Relaxed crystal structures

Ga2Ge3Bi5 (I4/mmm), relaxed in r2SCAN+rVV10:
{"group": "I4/mmm", "cell": {"a": 4.163, "c": 29.844}, "sites": [["Ga", "4e", 0, 0, 0.2938], ["Ge", "2a", 0, 0, 0], ["Ge", "4e", 0, 0, 0.0904], ["Bi", "2b", 0, 0, 0.5], ["Bi", "4e", 0, 0, 0.1965], ["Bi", "4e", 0, 0, 0.3938]]}

Ga2Ge3Bi5 (R-3m), relaxed in r2SCAN+rVV10:
{"group": "R-3m", "cell": {"a": 4.342, "c": 112.226}, "sites": [["Ge", "6c", 0, 0, 0.011], ["Ge", "6c", 0, 0, 0.684], ["Ga", "6c", 0, 0, 0.7059], ["Bi", "6c", 0, 0, 0.3816], ["Ga", "6c", 0, 0, 0.4057], ["Bi", "6c", 0, 0, 0.0811], ["Ge", "6c", 0, 0, 0.1054], ["Bi", "6c", 0, 0, 0.7828], ["Bi", "6c", 0, 0, 0.4732], ["Bi", "6c", 0, 0, 0.1549]]}

Ga2Ge3Bi5 (P1), relaxed in r2SCAN+rVV10:
{"group": "P1", "cell": {"a": 7.882, "b": 7.947, "c": 43.146, "alpha": 88.73, "beta": 89.33, "gamma": 120.25}, "sites": [["Bi", "1a", 0.043, 0.085, 0], ["Bi", "1a", 0.7298, 0.1942, -0.0024], ["Bi", "1a", 0.7194, 0.6672, -0.0007], ["Bi", "1a", 1.0684, 0.6063, 0.002], ["Ge", "1a", 0.1133, 0.1164, 0.0633], ["Ge", "1a", 0.6336, 0.1288, 0.0603], ["Ge", "1a", 0.1181, 0.6194, 0.0652], ["Ge", "1a", 0.634, 0.6258, 0.0621], ["Ge", "1a", 0.4553, 0.2838, 0.0792], ["Ge", "1a", 0.9511, 0.2827, 0.0842], ["Ge", "1a", 0.4614, 0.7911, 0.0797], ["Ge", "1a", 0.9543, 0.7854, 0.0854], ["Ge", "1a", 0.4457, 0.271, 0.1367], ["Ge", "1a", 0.9421, 0.2718, 0.1404], ["Ge", "1a", 0.4514, 0.7807, 0.1372], ["Ge", "1a", 0.9443, 0.7745, 0.1419], ["Ge", "1a", 0.2817, 0.4412, 0.1548], ["Ge", "1a", 0.7712, 0.4341, 0.159], ["Ge", "1a", 0.2806, 0.9384, 0.1588], ["Ge", "1a", 0.7744, 0.9377, 0.1605], ["Ge", "1a", 0.2727, 0.4289, 0.2107], ["Ge", "1a", 0.7617, 0.4218, 0.216], ["Ge", "1a", 0.2687, 0.9241, 0.2161], ["Ge", "1a", 0.7685, 0.9281, 0.2177], ["Ge", "1a", 0.1087, 0.0999, 0.2339], ["Ge", "1a", 0.5958, 0.0885, 0.237], ["Ge", "1a", 0.0989, 0.5811, 0.2331], ["Ge", "1a", 0.5927, 0.5868, 0.2345], ["Ga", "1a", 0.1615, 0.1942, 0.2886], ["Ga", "1a", 0.5784, 0.094, 0.294], ["Ga", "1a", 0.8004, 0.4961, 0.3086], ["Ga", "1a", 0.4911, 0.5427, 0.2894], ["Ga", "1a", 0.5903, 0.805, 0.3281], ["Ga", "1a", 0.2528, 0.833, 0.3188], ["Ga", "1a", 0.1285, 0.5166, 0.2888], ["Ga", "1a", 0.1417, 0.1985, 0.3675], ["Ga", "1a", 0.4416, 0.2699, 0.3305], ["Ga", "1a", 0.884, 0.1807, 0.3259], ["Ga", "1a", 0.0839, 0.5056, 0.3559], ["Ga", "1a", 0.4396, 0.5494, 0.3732], ["Ga", "1a", 0.7772, 0.5706, 0.3682], ["Ga", "1a", 0.1441, 0.8429, 0.3803], ["Ga", "1a", 0.542, 1.0525, 0.3664], ["Ga", "1a", 0.9661, 0.8951, 0.3284], ["Bi", "1a", 0.0513, 0.0606, 0.4312], ["Bi", "1a", 0.3922, 0.7321, 0.4281], ["Bi", "1a", 0.7201, 0.3861, 0.4293], ["Bi", "1a", 0.3804, 0.0598, 0.4677], ["Bi", "1a", 0.0561, 0.3992, 0.4664], ["Bi", "1a", 0.7066, 0.7061, 0.4667], ["Bi", "1a", 0.7119, 0.0345, 0.5204], ["Bi", "1a", 0.0428, 0.7034, 0.5205], ["Bi", "1a", 0.3773, 0.3677, 0.5205], ["Bi", "1a", 0.0355, 0.0285, 0.558], ["Bi", "1a", 0.3709, 0.6999, 0.5576], ["Bi", "1a", 0.7044, 0.3604, 0.5576], ["Bi", "1a", 0.365, 0.0094, 0.612], ["Bi", "1a", 0.0312, 0.3434, 0.6121], ["Bi", "1a", 0.6981, 0.6768, 0.6119], ["Bi", "1a", 0.6915, 0.0032, 0.6492], ["Bi", "1a", 0.0243, 0.67, 0.6491], ["Bi", "1a", 0.3583, 0.3375, 0.649], ["Bi", "1a", 0.0175, -0.015, 0.7039], ["Bi", "1a", 0.3508, 0.6514, 0.7038], ["Bi", "1a", 0.6837, 0.3179, 0.7038], ["Bi", "1a", 0.3441, -0.0224, 0.7408], ["Bi", "1a", 0.0108, 0.3115, 0.7408], ["Bi", "1a", 0.6779, 0.6446, 0.7408], ["Bi", "1a", 0.6695, -0.0404, 0.7958], ["Bi", "1a", 0.0017, 0.6269, 0.796], ["Bi", "1a", 0.3362, 0.2939, 0.7958], ["Bi", "1a", -0.0032, -0.0463, 0.8329], ["Bi", "1a", 0.3293, 0.6196, 0.8327], ["Bi", "1a", 0.6624, 0.2852, 0.8327], ["Bi", "1a", 0.3257, -0.0578, 0.8893], ["Bi", "1a", -0.0104, 0.2634, 0.8896], ["Bi", "1a", 0.6488, 0.6024, 0.887], ["Bi", "1a", 0.6467, -0.0779, 0.9264], ["Bi", "1a", -0.0238, 0.5952, 0.9236], ["Bi", "1a", 0.3221, 0.2676, 0.9269]]}

Ga2Ge3Bi5 (P1), relaxed in r2SCAN+rVV10:
{"group": "P1", "cell": {"a": 7.826, "b": 7.887, "c": 46.847, "alpha": 88, "beta": 88.57, "gamma": 120.25}, "sites": [["Bi", "1a", 0.418, 0.463, 0], ["Bi", "1a", 0.0969, 0.5651, 0.9991], ["Bi", "1a", 0.0905, 0.043, -0.0005], ["Bi", "1a", 0.4396, 0.9791, 0.0019], ["Ge", "1a", -0.001, -0.0069, 0.0575], ["Ge", "1a", 0.4809, -0.0134, 0.06], ["Ge", "1a", -0.0012, 0.4931, 0.0571], ["Ge", "1a", 0.4823, 0.4862, 0.0583], ["Ge", "1a", 0.3167, 0.1524, 0.0788], ["Ge", "1a", 0.8194, 0.1499, 0.0744], ["Ge", "1a", 0.317, 0.6483, 0.0781], ["Ge", "1a", 0.8203, 0.6496, 0.0741], ["Ge", "1a", 0.299, 0.1366, 0.1308], ["Ge", "1a", 0.7957, 0.1253, 0.1276], ["Ge", "1a", 0.2996, 0.6289, 0.1298], ["Ge", "1a", 0.8058, 0.6294, 0.1273], ["Ge", "1a", 0.1173, 0.2906, 0.1476], ["Ge", "1a", 0.6321, 0.2919, 0.1468], ["Ge", "1a", 0.133, 0.7953, 0.1469], ["Ge", "1a", 0.6309, 0.7839, 0.1462], ["Ge", "1a", 0.0931, 0.2751, 0.1998], ["Ge", "1a", 0.6123, 0.271, 0.1994], ["Ge", "1a", 0.1272, 0.7825, 0.1993], ["Ge", "1a", 0.6075, 0.752, 0.1986], ["Ge", "1a", -0.061, -0.0687, 0.2157], ["Ge", "1a", 0.4612, -0.0683, 0.218], ["Ge", "1a", -0.0655, 0.4509, 0.2195], ["Ge", "1a", 0.4178, 0.4077, 0.2182], ["Ga", "1a", -0.0803, -0.0891, 0.268], ["Ga", "1a", 0.5536, -0.0849, 0.2692], ["Ga", "1a", -0.0865, 0.5369, 0.2705], ["Ga", "1a", 0.2953, 0.2779, 0.2694], ["Bi", "1a", 0.23, -0.1016, 0.2948], ["Bi", "1a", -0.083, 0.2208, 0.2951], ["Bi", "1a", 0.5907, 0.5835, 0.2953], ["Ga", "1a", 0.2161, -0.1225, 0.3537], ["Ga", "1a", -0.107, 0.2011, 0.354], ["Ga", "1a", 0.5679, 0.5542, 0.3543], ["Bi", "1a", -0.1138, -0.1292, 0.3754], ["Bi", "1a", 0.2191, 0.5396, 0.3712], ["Bi", "1a", 0.5529, 0.2052, 0.3708], ["Ga", "1a", -0.1335, -0.151, 0.4336], ["Ga", "1a", 0.1991, 0.5184, 0.4302], ["Ga", "1a", 0.5316, 0.1824, 0.4299], ["Bi", "1a", 0.5253, -0.1558, 0.4499], ["Bi", "1a", -0.1434, 0.5051, 0.45], ["Bi", "1a", 0.196, 0.1826, 0.4499], ["Ga", "1a", 0.5083, -0.178, 0.5086], ["Ga", "1a", -0.1667, 0.4813, 0.5087], ["Ga", "1a", 0.1742, 0.1623, 0.5086], ["Bi", "1a", 0.165, -0.1829, 0.5242], ["Bi", "1a", -0.1681, 0.1473, 0.5289], ["Bi", "1a", 0.4997, 0.4835, 0.5289], ["Ga", "1a", 0.146, -0.2041, 0.5819], ["Ga", "1a", -0.1885, 0.1267, 0.5881], ["Ga", "1a", 0.4782, 0.4605, 0.5881], ["Bi", "1a", -0.1834, -0.2117, 0.6051], ["Bi", "1a", 0.1389, 0.4663, 0.6048], ["Bi", "1a", 0.4611, 0.1106, 0.6048], ["Bi", "1a", -0.1077, -0.237, 0.6686], ["Bi", "1a", 0.3466, -0.0101, 0.6684], ["Bi", "1a", 0.1191, 0.5391, 0.6684], ["Bi", "1a", 0.7695, 0.0768, 0.7204], ["Bi", "1a", 0.0988, 0.7392, 0.7314], ["Bi", "1a", 0.4361, 0.41, 0.7205], ["Bi", "1a", 0.0902, 0.087, 0.7579], ["Bi", "1a", 0.4483, 0.7287, 0.7578], ["Bi", "1a", 0.7313, 0.3694, 0.7579], ["Bi", "1a", 0.404, 1.039, 0.8102], ["Bi", "1a", 0.0725, 0.3729, 0.8103], ["Bi", "1a", 0.7404, 0.7069, 0.8102], ["Bi", "1a", 0.7263, 1.0258, 0.8444], ["Bi", "1a", 0.0602, 0.6915, 0.8447], ["Bi", "1a", 0.395, 0.3603, 0.8446], ["Bi", "1a", 0.0384, 1.0019, 0.8949], ["Bi", "1a", 0.3781, 0.6631, 0.8977], ["Bi", "1a", 0.7151, 0.3421, 0.8974], ["Bi", "1a", 0.3592, 0.9895, 0.9293], ["Bi", "1a", 0.0304, 0.3145, 0.9318], ["Bi", "1a", 0.7065, 0.6624, 0.9323]]}

Ga2Ge3Bi5 (Pm), relaxed in r2SCAN+rVV10:
{"group": "Pm", "cell": {"a": 6.662, "b": 4.259, "c": 85.875, "beta": 89.93}, "sites": [["Bi", "1b", 0.465, 0.5, 0], ["Bi", "1a", 0.7898, 0, 0], ["Ga", "1a", -0.0298, 0, 0.029], ["Bi", "1b", 0.2275, 0.5, 0.0309], ["Ga", "1b", 0.4779, 0.5, 0.0561], ["Bi", "1a", 0.7325, 0, 0.0552], ["Ga", "1a", -0.0253, 0, 0.081], ["Bi", "1b", 0.2301, 0.5, 0.0816], ["Ga", "1b", 0.4742, 0.5, 0.1073], ["Bi", "1a", 0.73, 0, 0.1069], ["Ga", "1a", -0.0269, 0, 0.1327], ["Bi", "1b", 0.2289, 0.5, 0.1329], ["Ga", "1b", 0.4729, 0.5, 0.1587], ["Bi", "1a", 0.7285, 0, 0.1585], ["Ga", "1a", -0.028, 0, 0.1843], ["Bi", "1b", 0.2276, 0.5, 0.1844], ["Ga", "1b", 0.4715, 0.5, 0.2101], ["Bi", "1a", 0.7271, 0, 0.21], ["Ga", "1a", -0.0292, 0, 0.2358], ["Bi", "1b", 0.2263, 0.5, 0.2358], ["Ga", "1b", 0.4702, 0.5, 0.2616], ["Bi", "1a", 0.7257, 0, 0.2616], ["Ga", "1a", -0.0305, 0, 0.2873], ["Bi", "1b", 0.225, 0.5, 0.2873], ["Ga", "1b", 0.4687, 0.5, 0.3131], ["Bi", "1a", 0.7241, 0, 0.313], ["Ga", "1a", -0.0319, 0, 0.3388], ["Bi", "1b", 0.2234, 0.5, 0.3388], ["Ga", "1b", 0.4672, 0.5, 0.3645], ["Bi", "1a", 0.7217, 0, 0.3645], ["Ga", "1a", -0.0286, 0, 0.3898], ["Bi", "1b", 0.2216, 0.5, 0.3901], ["Ga", "1b", 0.4553, 0.5, 0.416], ["Bi", "1a", 0.7095, 0, 0.4144], ["Ge", "1a", 0.8284, 0, 0.4451], ["Ge", "1b", 0.338, 0.5, 0.443], ["Ge", "1a", 0.1818, 0, 0.4522], ["Ge", "1b", 0.6723, 0.5, 0.4546], ["Ge", "1a", 0.178, 0, 0.4811], ["Ge", "1b", 0.6768, 0.5, 0.4829], ["Ge", "1a", 0.5177, 0, 0.4916], ["Ge", "1b", 0.0254, 0.5, 0.4909], ["Ge", "1a", 0.5206, 0, 0.5201], ["Ge", "1b", 0.0266, 0.5, 0.5195], ["Ge", "1a", 0.8685, 0, 0.5286], ["Ge", "1b", 0.3672, 0.5, 0.5295], ["Ge", "1a", 0.8706, 0, 0.5571], ["Ge", "1b", 0.3695, 0.5, 0.5581], ["Ge", "1a", 0.2111, 0, 0.5671], ["Ge", "1b", 0.7175, 0.5, 0.5666], ["Ge", "1a", 0.2117, 0, 0.5957], ["Ge", "1b", 0.7199, 0.5, 0.5952], ["Ge", "1a", 0.5598, 0, 0.6038], ["Ge", "1b", 0.0602, 0.5, 0.6056], ["Ge", "1a", 0.5633, 0, 0.6321], ["Ge", "1b", 0.0635, 0.5, 0.6345], ["Ge", "1a", 0.8983, 0, 0.6429], ["Ge", "1b", 0.4166, 0.5, 0.6423], ["Bi", "1a", 0.8213, 0, 0.6745], ["Bi", "1b", 0.4946, 0.5, 0.6741], ["Bi", "1a", 0.6425, 0, 0.7135], ["Bi", "1a", 0.1907, 0, 0.7094], ["Bi", "1b", 0.1491, 0.5, 0.7347], ["Bi", "1b", 0.6918, 0.5, 0.7384], ["Bi", "1a", 0.6276, 0, 0.7694], ["Bi", "1a", 0.1768, 0, 0.7676], ["Bi", "1b", 0.1313, 0.5, 0.7935], ["Bi", "1b", 0.6768, 0.5, 0.7951], ["Bi", "1a", 0.622, 0, 0.8252], ["Bi", "1a", 0.1696, 0, 0.8251], ["Bi", "1b", 0.1236, 0.5, 0.8513], ["Bi", "1b", 0.671, 0.5, 0.8512], ["Bi", "1a", 0.6154, 0, 0.8813], ["Bi", "1a", 0.1606, 0, 0.8828], ["Bi", "1b", 0.1158, 0.5, 0.9088], ["Bi", "1b", 0.6644, 0.5, 0.907], ["Bi", "1a", 0.6008, 0, 0.9378], ["Bi", "1a", 0.1442, 0, 0.9415], ["Bi", "1b", 0.105, 0.5, 0.9669], ["Bi", "1b", 0.6543, 0.5, 0.9628]]}

Ga2Ge3Bi5 (P1), relaxed in r2SCAN+rVV10:
{"group": "P1", "cell": {"a": 7.956, "b": 4.243, "c": 68.536, "alpha": 88.38, "beta": 93.44, "gamma": 89.97}, "sites": [["Bi", "1a", 0.06, 0, 0], ["Bi", "1a", 0.4521, -0.0006, 0.0002], ["Ge", "1a", 0.0265, 0.4886, 0.0251], ["Ge", "1a", 0.5079, 0.488, 0.0254], ["Ge", "1a", 0.278, 0.4782, 0.0473], ["Ge", "1a", 0.7775, 0.4794, 0.0448], ["Ge", "1a", 0.2883, -0.0306, 0.0665], ["Ge", "1a", 0.7879, -0.0297, 0.0648], ["Ge", "1a", 0.045, -0.0396, 0.0866], ["Ge", "1a", 0.5526, -0.0397, 0.0866], ["Ge", "1a", 0.0558, 0.4515, 0.1061], ["Ge", "1a", 0.562, 0.4513, 0.1062], ["Ge", "1a", 0.3189, 0.4424, 0.1267], ["Ge", "1a", 0.8205, 0.4414, 0.1274], ["Ge", "1a", 0.3286, -0.0665, 0.1464], ["Ge", "1a", 0.8309, -0.0676, 0.1469], ["Ge", "1a", 0.0922, -0.0771, 0.1678], ["Ge", "1a", 0.5889, -0.0762, 0.1673], ["Ge", "1a", 0.1023, 0.4138, 0.1875], ["Ge", "1a", 0.5991, 0.4151, 0.1868], ["Ge", "1a", 0.3648, 0.4027, 0.2083], ["Ge", "1a", 0.8583, 0.4066, 0.2078], ["Ge", "1a", 0.3759, -0.1065, 0.228], ["Ge", "1a", 0.8675, -0.1017, 0.2274], ["Ge", "1a", 0.1298, -0.11, 0.2478], ["Ge", "1a", 0.6352, -0.1197, 0.2497], ["Ga", "1a", 0.1391, 0.3832, 0.2651], ["Ga", "1a", 0.6488, 0.372, 0.2679], ["Ga", "1a", 0.3844, 0.366, 0.2891], ["Ga", "1a", 0.9244, 1.3355, 0.2904], ["Ga", "1a", 0.9232, -0.1502, 0.3153], ["Ga", "1a", 0.3857, -0.1161, 0.3132], ["Ga", "1a", 0.1661, 0.3951, 0.317], ["Ga", "1a", 0.6584, 0.4604, 0.3083], ["Ga", "1a", 0.0118, 0.5478, 0.35], ["Ga", "1a", 0.5448, 0.653, 0.3445], ["Ga", "1a", 0.3149, 0.1967, 0.3497], ["Ga", "1a", 0.7548, 1.1539, 0.3417], ["Ga", "1a", 0.0204, 1.0312, 0.3717], ["Ga", "1a", 0.7005, -0.157, 0.3764], ["Ga", "1a", 0.3225, 0.6965, 0.3715], ["Ga", "1a", 1.0132, 0.3225, 0.4055], ["Bi", "1a", 0.6675, 0.3325, 0.4021], ["Bi", "1a", 0.2408, 0.8014, 0.4092], ["Bi", "1a", 0.0563, 0.2458, 0.4492], ["Bi", "1a", 0.5657, 0.756, 0.4457], ["Bi", "1a", 0.4081, 0.2481, 0.4706], ["Bi", "1a", 0.8914, 0.736, 0.4728], ["Bi", "1a", 0.7258, 0.2205, 0.5089], ["Bi", "1a", 0.2269, 0.7227, 0.5081], ["Bi", "1a", 0.0691, 0.2127, 0.5326], ["Bi", "1a", 0.5643, 0.71, 0.533], ["Bi", "1a", 0.3932, 0.194, 0.5696], ["Bi", "1a", 0.8925, 0.6944, 0.5694], ["Bi", "1a", 0.7343, 0.1837, 0.5937], ["Bi", "1a", 0.2327, 0.6833, 0.5937], ["Bi", "1a", 0.0591, 0.1667, 0.6304], ["Bi", "1a", 0.5586, 0.667, 0.6304], ["Bi", "1a", 0.3999, 0.1561, 0.6546], ["Bi", "1a", 0.8992, 0.6559, 0.6546], ["Bi", "1a", 0.7256, 0.1395, 0.6913], ["Bi", "1a", 0.2252, 0.6398, 0.6913], ["Bi", "1a", 0.066, 0.1288, 0.7155], ["Bi", "1a", 0.5657, 0.6287, 0.7154], ["Bi", "1a", 0.3927, 0.1123, 0.7521], ["Bi", "1a", 0.8923, 0.6124, 0.7522], ["Bi", "1a", 0.7328, 0.1015, 0.7764], ["Bi", "1a", 0.2329, 0.6014, 0.7763], ["Bi", "1a", 0.0602, 0.085, 0.813], ["Bi", "1a", 0.56, 0.5851, 0.8131], ["Bi", "1a", 0.3999, 0.0742, 0.8373], ["Bi", "1a", 0.9006, 0.5741, 0.8372], ["Bi", "1a", 0.7286, 0.0577, 0.8739], ["Bi", "1a", 0.228, 0.5576, 0.8742], ["Bi", "1a", 0.067, 0.0468, 0.8984], ["Bi", "1a", 0.5695, 0.5468, 0.8981], ["Bi", "1a", 0.3998, 0.0304, 0.9348], ["Bi", "1a", 0.8982, 0.5301, 0.9359], ["Bi", "1a", 0.7355, 0.0192, 0.9601], ["Bi", "1a", 0.2415, 0.5195, 0.9591]]}

Ga2Ge3Bi5 (Pm), relaxed in r2SCAN+rVV10:
{"group": "Pm", "cell": {"a": 7.886, "b": 4.297, "c": 71.741, "beta": 90.81}, "sites": [["Bi", "1a", 0.556, 0, 0], ["Bi", "1a", 0.9506, 0, -0.0001], ["Ge", "1b", 0.5165, 0.5, 0.0237], ["Ge", "1b", 0.9984, 0.5, 0.0237], ["Ge", "1b", 0.2604, 0.5, 0.0426], ["Ge", "1b", 0.7597, 0.5, 0.0448], ["Ge", "1a", 0.2634, 0, 0.0613], ["Ge", "1a", 0.7615, 0, 0.0629], ["Ge", "1a", 0.019, 0, 0.0819], ["Ge", "1a", 0.5112, 0, 0.0825], ["Ge", "1b", 0.0208, 0.5, 0.1002], ["Ge", "1b", 0.5145, 0.5, 0.1011], ["Ge", "1b", 0.2662, 0.5, 0.1211], ["Ge", "1b", 0.7741, 0.5, 0.1203], ["Ge", "1a", 0.2674, 0, 0.1395], ["Ge", "1a", 0.778, 0, 0.1388], ["Ge", "1a", 0.0228, 0, 0.1604], ["Ge", "1a", 0.5276, 0, 0.1581], ["Ge", "1b", 0.0272, 0.5, 0.1793], ["Ge", "1b", 0.5276, 0.5, 0.1757], ["Ge", "1b", 0.2927, 0.5, 0.1975], ["Ge", "1b", 0.7672, 0.5, 0.1978], ["Ge", "1a", 0.3639, 0, 0.2141], ["Ge", "1a", 0.686, 0, 0.216], ["Ga", "1a", 0.2835, 0, 0.2468], ["Ga", "1b", 0.7593, 0.5, 0.2423], ["Bi", "1a", 0.9548, 0, 0.2573], ["Bi", "1b", 0.455, 0.5, 0.2606], ["Ga", "1a", 1.0052, 0, 0.2954], ["Ga", "1b", 0.5026, 0.5, 0.2983], ["Bi", "1a", 0.6833, 0, 0.3103], ["Bi", "1b", 0.1735, 0.5, 0.31], ["Ga", "1a", 0.6791, 0, 0.3482], ["Ga", "1b", 0.1762, 0.5, 0.3482], ["Bi", "1a", 0.3535, 0, 0.3611], ["Bi", "1b", 0.8526, 0.5, 0.3615], ["Ga", "1a", 0.3588, 0, 0.3991], ["Ga", "1b", 0.8588, 0.5, 0.3995], ["Bi", "1a", 1.0347, 0, 0.4125], ["Bi", "1b", 0.5335, 0.5, 0.4124], ["Ga", "1a", 1.04, 0, 0.4505], ["Ga", "1b", 0.5394, 0.5, 0.4504], ["Bi", "1a", 0.7149, 0, 0.4635], ["Bi", "1b", 0.2149, 0.5, 0.4636], ["Ga", "1a", 0.7209, 0, 0.5015], ["Ga", "1b", 0.2209, 0.5, 0.5016], ["Bi", "1a", 0.3961, 0, 0.5146], ["Bi", "1b", 0.8958, 0.5, 0.5146], ["Ga", "1a", 0.4021, 0, 0.5526], ["Ga", "1b", 0.9019, 0.5, 0.5526], ["Bi", "1a", 1.0769, 0, 0.5656], ["Bi", "1b", 0.5769, 0.5, 0.5657], ["Ga", "1a", 1.085, 0, 0.6037], ["Ga", "1b", 0.585, 0.5, 0.6037], ["Bi", "1a", 0.7598, 0, 0.6165], ["Bi", "1b", 0.2597, 0.5, 0.6165], ["Ge", "1a", 0.7564, 0, 0.6547], ["Ge", "1b", 0.2563, 0.5, 0.6547], ["Bi", "1a", 0.4301, 0, 0.6706], ["Bi", "1b", 0.9301, 0.5, 0.6706], ["Bi", "1a", 0.1221, 0, 0.7062], ["Bi", "1b", 0.6222, 0.5, 0.7062], ["Bi", "1a", 0.7962, 0, 0.7292], ["Bi", "1b", 0.2963, 0.5, 0.7291], ["Bi", "1a", 0.4866, 0, 0.7641], ["Bi", "1b", 0.9867, 0.5, 0.7641], ["Bi", "1a", 0.1607, 0, 0.7872], ["Bi", "1b", 0.6605, 0.5, 0.7871], ["Bi", "1a", 0.8497, 0, 0.822], ["Bi", "1b", 0.3499, 0.5, 0.8221], ["Bi", "1a", 0.5243, 0, 0.8451], ["Bi", "1b", 1.0235, 0.5, 0.845], ["Bi", "1a", 0.2116, 0, 0.8798], ["Bi", "1b", 0.7122, 0.5, 0.8802], ["Bi", "1a", 0.8874, 0, 0.9031], ["Bi", "1b", 0.3849, 0.5, 0.9029], ["Bi", "1a", 0.5715, 0, 0.9377], ["Bi", "1b", 0.0724, 0.5, 0.9387], ["Bi", "1a", 0.2497, 0, 0.9617], ["Bi", "1b", 0.743, 0.5, 0.961]]}

Ga2Ge3Bi5 (P1), relaxed in r2SCAN+rVV10:
{"group": "P1", "cell": {"a": 5.383, "b": 4.207, "c": 102.287, "alpha": 91.58, "beta": 89.63, "gamma": 89.82}, "sites": [["Bi", "1a", 0.418, 0.5, 0], ["Bi", "1a", 0.8143, -0.0013, 0], ["Ge", "1a", -0.0103, 0.0167, 0.0252], ["Ge", "1a", 0.2363, 0.516, 0.0252], ["Ge", "1a", 0.4902, 0.5298, 0.0448], ["Ge", "1a", 0.7308, 0.0293, 0.0448], ["Ge", "1a", -0.0135, 0.0431, 0.0644], ["Ge", "1a", 0.2296, 0.5426, 0.0644], ["Ge", "1a", 0.4835, 0.5563, 0.0842], ["Ge", "1a", 0.7277, 0.0558, 0.0842], ["Ge", "1a", -0.019, 0.0696, 0.1039], ["Ge", "1a", 0.2253, 0.5691, 0.1039], ["Ge", "1a", 0.4785, 0.5828, 0.1237], ["Ge", "1a", 0.7227, 0.0823, 0.1236], ["Ge", "1a", -0.0241, 0.096, 0.1434], ["Ge", "1a", 0.2203, 0.5956, 0.1434], ["Ge", "1a", 0.4734, 0.6092, 0.1631], ["Ge", "1a", 0.7177, 0.1087, 0.1631], ["Ge", "1a", -0.0292, 0.1225, 0.1829], ["Ge", "1a", 0.2152, 0.622, 0.1829], ["Ge", "1a", 0.4685, 0.6356, 0.2027], ["Ge", "1a", 0.7124, 0.135, 0.2026], ["Ge", "1a", -0.0355, 0.1491, 0.2224], ["Ge", "1a", 0.2086, 0.6487, 0.2224], ["Ge", "1a", 0.464, 0.6616, 0.2421], ["Ge", "1a", 0.7142, 0.1616, 0.2424], ["Ga", "1a", 0.9893, 0.1784, 0.2618], ["Ga", "1a", 0.2611, 0.6813, 0.2639], ["Ga", "1a", 0.7184, 0.6825, 0.2735], ["Ga", "1a", 0.825, 0.1837, 0.2891], ["Ga", "1a", 0.146, 0.6715, 0.2889], ["Ga", "1a", 0.3688, 1.1755, 0.2966], ["Ga", "1a", 0.3843, 0.701, 0.3143], ["Ga", "1a", 0.692, 1.2049, 0.3151], ["Ga", "1a", -0.0528, 0.7193, 0.3232], ["Ga", "1a", 0.3775, 0.0385, 0.3377], ["Ga", "1a", 0.4034, 0.5503, 0.3519], ["Ga", "1a", 0.8798, 0.2522, 0.3396], ["Ga", "1a", -0.0889, 0.7618, 0.3538], ["Ga", "1a", 0.3356, 0.0953, 0.3686], ["Ga", "1a", 0.6183, 0.6283, 0.3756], ["Ga", "1a", 0.8892, 0.1376, 0.3764], ["Bi", "1a", 0.4104, 0.581, 0.4026], ["Bi", "1a", 1.0096, 0.0809, 0.4036], ["Bi", "1a", 0.4963, 0.6105, 0.4339], ["Bi", "1a", 0.8958, 0.1078, 0.4347], ["Bi", "1a", 0.3897, 0.6282, 0.4657], ["Bi", "1a", 0.9915, 0.1301, 0.4661], ["Bi", "1a", 0.4844, 0.6505, 0.4969], ["Bi", "1a", 0.8834, 0.1484, 0.4973], ["Bi", "1a", 0.379, 0.669, 0.5285], ["Bi", "1a", 0.981, 0.1706, 0.5287], ["Bi", "1a", 0.4762, 0.6912, 0.5598], ["Bi", "1a", 0.8745, 0.1895, 0.56], ["Bi", "1a", 0.3705, 0.7103, 0.5913], ["Bi", "1a", 0.9725, 0.2118, 0.5913], ["Bi", "1a", 0.4682, 0.7329, 0.6226], ["Bi", "1a", 0.8664, 0.2312, 0.6227], ["Bi", "1a", 0.3622, 0.7526, 0.654], ["Bi", "1a", 0.9643, 0.2541, 0.654], ["Bi", "1a", 0.46, 0.7756, 0.6854], ["Bi", "1a", 0.8581, 0.274, 0.6854], ["Bi", "1a", 0.354, 0.7958, 0.7167], ["Bi", "1a", 0.956, 0.2973, 0.7168], ["Bi", "1a", 0.452, 0.8194, 0.7481], ["Bi", "1a", 0.8497, 0.3177, 0.7482], ["Bi", "1a", 0.3459, 0.8399, 0.7795], ["Bi", "1a", 0.9476, 0.3415, 0.7795], ["Bi", "1a", 0.4437, 0.8639, 0.8109], ["Bi", "1a", 0.8415, 0.3623, 0.8109], ["Bi", "1a", 0.3372, 0.8846, 0.8422], ["Bi", "1a", 0.9396, 0.3862, 0.8422], ["Bi", "1a", 0.4343, 0.9088, 0.8738], ["Bi", "1a", 0.834, 0.4072, 0.8738], ["Bi", "1a", 0.3272, 0.9291, 0.9047], ["Bi", "1a", 0.9327, 0.4307, 0.9047], ["Bi", "1a", 0.4238, 0.9544, 0.9372], ["Bi", "1a", 0.8273, 0.4528, 0.9372], ["Bi", "1a", 0.319, 0.9732, 0.967], ["Bi", "1a", 0.9247, 0.4747, 0.9671]]}
